Ir3SeSTe4 (Cm)

Ir3SeSTe4 was derived from Ir3Se2Te4 (C2/m; itself a constructed crystal) by replacing 50% of the Se by S in an ordered pattern.

Method
Structure relaxed by r2SCAN in our DFT code. Also run on that structure: the hybrid HSE06 (our DFT code). Relaxed separately: PBEsol (our DFT code).

Computing times, on virtual CPUs of a shared AMD EPYC server
Method | k-points | One run
r2SCAN (our DFT code) | 8×7×8 | 2.5 min on 2 CPUs
r2SCAN (VASP) | 8×7×8 | not given
PBEsol (our DFT code) | 8×7×8 | 2.7 min on 1 CPU
MS1 (VASP) | 8×7×8 | not given
LAK (VASP) | 8×7×8 | not given
HSE06 (our DFT code) | 8×7×8 | 2.2 min on 16 CPUs
HSEsol (our DFT code) | 8×7×8 | 1.8 min on 16 CPUs
One run is the wall time to compute the 9-atom cell from scratch, at fixed geometry with those k-points, plus any analysis of its bands, orbitals and charges, which differs between methods.

The formation energy's elemental references include the S8 molecule. HSE06 tends to make a metal's bands too wide and its moments too large, so a GGA is often nearer to measurement. The density of states is a broadened average over interpolated bands, and can be 20% or more from the value at the Fermi level itself. The k-mesh alone can make changes of about 3% in the density of states, so its trend here is hardly resolved.

Structure
{"space_group": "Cm (No. 8)", "abc_angstrom": [19.422, 3.914, 5.248], "angles": [90, 93.44, 90], "sites": [["S", "2a", 0.117, 0, 0.2221], ["Se", "2a", 0.8816, 0, 0.7888], ["Te", "2a", 0.2197, 0, 0.7331], ["Te", "2a", 0.7783, 0, 0.2498], ["Te", "2a", 0.4555, 0, 0.2846], ["Te", "2a", 0.5474, 0, 0.7283], ["Ir", "2a", 0.0027, 0, 0.0085], ["Ir", "2a", 0.3405, 0, 0.5107], ["Ir", "2a", 0.6574, 0, 0.4741]]}

Stability
At 0 K, the machine-learned potential SevenNet-l3i5 finds no imaginary vibration in a supercell of 72 atoms.

Properties
Property | Method and value
Formation energy (eV/atom) | r2SCAN gives −0.371, PBEsol gives −0.323
Volume per atom (Å³) | r2SCAN gives 22.12, PBEsol gives 21.52
Density of states within 0.4 eV of E_F (states/eV per atom) | r2SCAN gives 0.19, HSE06 gives 0.15, PBEsol gives 0.21

It has no band gap in r2SCAN. It has none in HSE06 or HSEsol either.